Relaxed structures from a DFT study of interstitial O in a stack of amorphous SiO2 between Mo(110) electrodes with 1.8 more O per nm²

They can include metastable forms and reference structures, such as a clean host or a free molecule. Learned potentials proposed many of the starting structures, and made any amorphous part.

A periodic cell (Mo80O89Si42), relaxed in r2SCAN:
211
Lattice="10.3305 0 0 -0.961 10.8722 0 0.6395 -0.0669 28.3016" pbc="T T T"
Mo 8 3.13 0.033
Mo 5.323 3.798 0.034
Mo 2.777 4.317 0.026
Mo 5.116 6.459 0.01
Mo 2.454 7.219 0.037
Mo -0.113 7.793 0.047
Mo 7.369 8.582 0.016
Mo -0.454 10.702 0.035
Mo 8.166 0.495 0.11
Mo 2.953 1.739 0.084
Mo 7.744 5.902 0.083
Mo 2.104 9.883 0.13
Mo 4.387 0.018 2.153
Mo 9.375 1.409 2.199
Mo 6.733 2.121 2.216
Mo 4.146 2.753 2.222
Mo 1.453 3.451 2.203
Mo 9.147 4.13 2.211
Mo 6.514 4.811 2.203
Mo 3.878 5.487 2.16
Mo 1.221 6.158 2.228
Mo 8.911 6.834 2.175
Mo 6.238 7.543 2.165
Mo 3.637 8.194 2.207
Mo 0.984 8.896 2.21
Mo 8.692 9.553 2.162
Mo 6.021 10.275 2.173
Mo 1.685 0.751 2.254
Mo 8.198 0.399 4.42
Mo 5.561 1.072 4.436
Mo 2.906 1.735 4.445
Mo 7.963 3.106 4.426
Mo 5.308 3.796 4.439
Mo 2.674 4.459 4.437
Mo 7.715 5.829 4.417
Mo 5.055 6.509 4.42
Mo 2.437 7.18 4.418
Mo -0.211 7.878 4.437
Mo 7.47 8.551 4.408
Mo 4.826 9.226 4.418
Mo 2.191 9.904 4.437
Mo -0.469 10.606 4.433
Mo 0.253 2.453 4.462
Mo 0.021 5.165 4.451
Mo 4.363 0.049 6.635
Mo 6.503 4.786 6.638
Mo 6.287 7.53 6.591
Mo 1.004 8.878 6.613
Mo 1.687 0.748 6.704
Mo 9.384 1.422 6.702
Mo 6.747 2.098 6.681
Mo 4.101 2.766 6.715
Mo 1.452 3.453 6.667
Mo 9.138 4.147 6.687
Mo 3.84 5.508 6.66
Mo 1.221 6.16 6.7
Mo 8.892 6.868 6.659
Mo 3.63 8.197 6.669
Mo 8.691 9.578 6.698
Mo 6.058 10.232 6.654
Mo 5.152 6.484 8.744
Mo 4.927 9.2 8.72
Mo 8.217 0.479 8.827
Mo 5.596 0.978 8.841
Mo 2.906 1.751 8.808
Mo -0.028 5.112 8.807
Mo 7.702 5.921 8.764
Mo -0.209 7.915 8.847
Mo 2.207 9.936 8.829
Mo 0.145 2.556 8.906
Mo 7.839 3.072 8.883
Mo 5.227 3.949 8.927
Mo -0.399 10.421 8.885
Mo 2.609 4.376 8.954
Mo 2.507 7.366 8.963
Mo 7.381 8.576 8.961
O 4.01 0.57 9.995
O 1.773 2.816 10.065
O 9.331 6.292 10.301
O 9.797 0.663 10.379
O 4.128 6.977 10.527
O 6.422 3.2 10.566
Si 4.268 5.367 10.912
O 7.146 8.501 10.885
Si 1.195 8.672 10.864
O 2.689 5.043 11.341
Si 9.769 6.478 11.893
O 0.663 7.541 11.933
O 1.659 9.821 11.927
Si 9.79 0.596 12.023
Si 6.511 3.929 12.026
O 8.098 4.42 12.25
O 5.284 4.988 12.17
O 0.216 5.106 12.391
Si 7.643 8.588 12.406
O 0.916 0.921 12.569
O 8.854 1.786 12.582
Si 1.782 4.721 12.646
O 8.447 9.999 12.563
O 8.561 7.247 12.697
O 4.011 9.877 13.011
O 2.035 3.187 13.077
O 6.69 2.922 13.326
Si 8.338 3.131 13.307
Si 2.426 10.101 13.302
O 6.406 8.69 13.454
Si 1.779 1.703 13.661
O 3.085 0.755 13.832
O 2.342 5.621 13.852
Si 5.11 9.391 14.105
O 1.977 9.048 14.473
O 9.214 3.47 14.624
O 5.457 10.746 14.929
O 0.989 1.923 15.075
O 4.391 8.319 15.087
Si 2.368 5.338 15.441
O 5.337 2.366 15.481
Si 2.863 8.325 15.634
Si 0.094 3.139 15.701
O 3.743 4.545 15.777
O 1.058 4.451 15.883
Si 6.234 1.087 15.952
O 2.357 6.838 16.058
O 7.729 1.561 16.32
Si 4.891 3.617 16.413
O 6.257 4.43 16.833
O 2.787 9.244 16.962
O 9.808 2.682 17.151
O 5.219 6.77 17.341
O 5.549 0.629 17.351
Si 8.688 1.569 17.614
O 0.337 9.815 17.69
O 9.348 0.116 17.837
O 4.269 2.978 17.769
Si 6.384 5.689 17.844
O 7.937 6.148 18.053
Si 1.888 9.979 18.064
O 3.145 0.684 18.269
Si 4.537 1.483 18.304
Si 9.376 10.012 18.635
Si 4.448 6.638 18.802
O 8.716 8.547 18.821
O 2.889 6.177 18.901
O 7.828 1.807 18.994
O 0.176 6.574 19.084
Si 8.91 6.966 19.104
O 5.57 5.508 19.289
O 4.669 8.051 19.511
O 2.173 9.303 19.481
O 5.258 1.572 19.747
Si 1.576 6.25 19.892
Si 6.786 1.13 20.067
O 5.838 10.373 20.089
O 9.802 10.675 20.065
O 8.343 6.674 20.584
O 1.38 4.851 20.684
Si 5.171 9.024 20.684
O 1.948 7.33 21.047
Si 2.291 8.913 21.029
O 7.141 1.64 21.55
O 6.333 8.272 21.511
O 3.799 9.278 21.548
Si -0.224 10.495 21.655
Si 7.351 7.036 21.789
O 1.146 9.663 21.876
Si 1.249 4.319 22.2
O 6.503 5.746 22.2
O 8.776 9.764 22.232
O 10.253 3.38 22.332
O 0.971 0.991 22.48
O 2.505 3.341 22.609
Si 7.406 1.542 23.124
O 8.213 7.429 23.104
O 4.875 4.175 23.238
Si 10.342 2.037 23.257
O 1.217 5.549 23.263
O 8.957 1.217 23.419
Si 5.755 5.47 23.589
Si 8.357 8.961 23.57
O 7.223 2.997 23.767
Si 3.548 3.505 23.833
O 6.448 0.481 23.881
O 4.825 6.692 24.056
O 7.02 9.362 24.389
O 9.644 9.112 24.549
O 3.977 2.225 24.73
O 0.479 2.537 24.733
O 4.321 9.105 24.702
O 6.796 5.232 24.833
Si 1.75 5.631 24.814
O 2.935 4.537 24.912
Si 5.626 10.072 24.871
O 2.428 7.12 25.034
Si 4.013 7.569 25.136
Si 7.229 3.72 25.191
O 0.459 5.069 25.694
O 8.647 3.552 25.966
O 6.064 3.058 26.132
Si 10.365 3.445 26.05
Si 9.757 9.028 26.126
Si 4.489 2.368 26.302
O 5.683 10.462 26.451
O 4.584 7.421 26.689
O 9.264 7.605 26.79
O 0.902 9.3 26.763
O 8.81 10.118 26.922
O 2.456 5.581 27.207
Mo 5.495 9.115 28.126
Mo 6.159 0.884 28.215
Mo 0.887 2.406 28.294
Mo 0.758 5.099 28.256

A periodic cell (Mo80O89Si42), relaxed in r2SCAN:
211
Lattice="10.3305 0 0 -0.961 10.8722 0 0.6395 -0.0669 28.3016" pbc="T T T"
Mo 8.192 0.398 0.05
Mo 0.244 2.465 0.011
Mo 8.009 3.051 0.035
Mo 5.302 3.75 0.044
Mo 2.767 4.25 0.02
Mo 5.071 6.392 0.016
Mo 2.42 7.157 0.049
Mo -0.283 7.734 0
Mo 2.968 1.683 0.078
Mo 7.326 8.485 0.109
Mo 2.085 9.795 0.085
Mo -0.432 10.702 0.054
Mo 7.701 5.77 0.152
Mo 3.425 10.828 2.149
Mo 9.373 1.348 2.203
Mo 6.737 2.037 2.203
Mo 4.144 2.694 2.225
Mo 1.463 3.399 2.202
Mo 9.144 4.058 2.232
Mo 6.509 4.751 2.201
Mo 3.866 5.444 2.18
Mo 1.202 6.113 2.22
Mo 8.911 6.779 2.208
Mo 6.219 7.487 2.182
Mo 3.627 8.138 2.211
Mo 0.975 8.847 2.187
Mo 8.674 9.501 2.178
Mo 6.013 10.223 2.19
Mo 1.69 0.701 2.265
Mo 8.182 0.337 4.434
Mo 5.555 0.999 4.437
Mo 2.905 1.664 4.439
Mo 7.952 3.043 4.427
Mo 5.306 3.715 4.443
Mo 2.654 4.4 4.429
Mo 7.698 5.77 4.443
Mo 5.051 6.435 4.428
Mo 2.417 7.136 4.426
Mo -0.223 7.816 4.435
Mo 7.458 8.496 4.427
Mo 4.823 9.159 4.426
Mo 2.181 9.839 4.438
Mo -0.473 10.53 4.433
Mo 0.233 2.384 4.477
Mo 0.025 5.096 4.452
Mo 6.505 4.7 6.639
Mo 3.844 5.439 6.64
Mo 8.91 6.793 6.646
Mo 6.255 7.491 6.628
Mo 0.993 8.847 6.64
Mo 3.406 10.835 6.635
Mo 1.671 0.699 6.696
Mo 9.396 1.366 6.69
Mo 6.738 2.019 6.704
Mo 4.086 2.706 6.685
Mo 1.465 3.402 6.653
Mo 9.144 4.072 6.697
Mo 1.219 6.108 6.7
Mo 3.634 8.128 6.714
Mo 8.667 9.546 6.703
Mo 6.004 10.172 6.726
Mo 5.168 6.377 8.684
Mo 5.494 0.914 8.778
Mo 2.93 1.609 8.769
Mo 0.004 5.053 8.796
Mo 7.744 5.87 8.778
Mo -0.217 7.839 8.835
Mo 7.396 8.443 8.808
Mo 2.224 9.893 8.76
Mo 8.148 0.407 8.893
Mo 0.164 2.459 8.914
Mo 7.849 3.03 8.892
Mo 5.242 3.834 8.912
Mo 2.623 4.346 8.929
Mo 2.512 7.276 8.901
Mo -0.473 10.371 8.911
Mo 5.012 9.074 9.54
O 1.847 2.752 10.023
O 5.631 10.835 10.191
O 9.367 6.25 10.278
O 9.881 0.773 10.386
O 4.168 7.132 10.426
O 6.513 3.298 10.587
O 6.716 8.475 10.809
Si 1.056 8.851 10.786
Si 4.274 5.456 10.863
O 2.717 5.162 11.373
O 1.693 9.961 11.816
Si 9.74 6.587 11.854
O 0.585 7.712 11.885
Si 9.717 0.653 12.015
Si 6.546 4.056 12.026
O 5.321 5.127 12.114
O 8.131 4.536 12.287
Si 7.435 8.63 12.252
O 8.211 10.054 12.346
O 0.229 5.277 12.432
O 8.835 1.9 12.537
O 8.444 7.352 12.509
Si 1.766 4.78 12.64
O 0.777 0.798 12.781
O 1.856 3.193 12.943
O 3.981 9.947 12.974
Si 2.394 10.194 13.243
O 6.688 3.057 13.343
Si 8.341 3.225 13.318
O 6.323 8.712 13.434
Si 1.717 1.747 13.666
O 3.073 0.855 13.766
O 2.389 5.563 13.889
Si 5.058 9.454 14.088
O 1.924 9.13 14.399
O 9.228 3.51 14.639
O 5.412 10.806 14.913
O 1.05 2.031 15.128
O 4.324 8.384 15.058
O 5.304 2.421 15.502
Si 2.349 5.387 15.488
Si 2.792 8.405 15.583
Si 0.092 3.204 15.74
O 1.023 4.535 15.945
O 3.716 4.611 15.886
Si 6.202 1.134 15.957
O 2.294 6.92 16.018
O 7.701 1.602 16.323
Si 4.883 3.664 16.459
O 6.262 4.472 16.842
O 2.725 9.336 16.898
O 9.783 2.719 17.169
O 5.527 0.657 17.353
O 5.232 6.819 17.351
Si 8.659 1.603 17.619
O 0.309 9.863 17.693
O 9.315 0.146 17.831
O 4.298 3.015 17.825
Si 6.391 5.731 17.853
O 7.943 6.186 18.068
Si 1.861 10.034 18.051
O 3.121 0.736 18.274
Si 4.53 1.505 18.327
Si 9.349 10.057 18.64
Si 4.453 6.67 18.806
O 8.706 8.587 18.841
O 2.889 6.215 18.888
O 7.804 1.835 19.002
O 0.178 6.617 19.089
Si 8.912 7.007 19.121
O 5.568 5.534 19.29
O 2.196 9.329 19.445
O 4.682 8.069 19.537
O 5.246 1.545 19.773
Si 1.581 6.289 19.89
Si 6.785 1.135 20.084
O 5.874 10.379 20.103
O 9.785 10.739 20.056
O 8.35 6.712 20.601
O 1.388 4.891 20.684
Si 5.189 9.041 20.708
O 1.962 7.373 21.036
Si 2.304 8.957 21.001
O 3.804 9.324 21.542
O 7.132 1.648 21.566
O 6.332 8.282 21.557
Si -0.222 10.539 21.64
Si 7.38 7.066 21.827
O 1.155 9.713 21.832
Si 1.261 4.352 22.2
O 6.559 5.758 22.241
O 8.787 9.791 22.214
O 10.264 3.416 22.341
O 0.984 1.028 22.473
O 2.515 3.368 22.598
Si 7.417 1.545 23.136
O 8.266 7.466 23.124
O 4.889 4.18 23.233
Si 10.354 2.067 23.258
O 1.241 5.58 23.265
O 8.974 1.241 23.409
Si 5.774 5.465 23.606
Si 8.433 9.001 23.583
O 7.219 2.995 23.784
Si 3.557 3.517 23.826
O 6.484 0.467 23.904
O 4.837 6.685 24.057
O 7.104 9.389 24.431
O 9.759 9.203 24.499
O 3.974 2.225 24.713
O 0.49 2.55 24.738
O 4.386 9.092 24.732
Si 1.758 5.639 24.822
O 2.943 4.542 24.912
O 6.786 5.216 24.872
Si 5.689 10.065 24.899
O 2.45 7.122 25.059
Si 7.222 3.702 25.216
Si 4.04 7.559 25.15
O 0.453 5.072 25.679
O 8.646 3.533 25.981
O 6.058 3.018 26.142
Si 10.367 3.452 26.056
Si 9.846 9.257 26.09
Si 4.48 2.328 26.289
O 5.736 10.45 26.481
O 4.602 7.381 26.701
O 9.223 7.89 26.742
O 9.101 10.559 26.727
O 1.001 9.332 26.807
O 2.432 5.533 27.218
Mo 5.472 9.049 28.145
Mo 6.166 0.823 28.235
Mo 0.729 5.101 28.278
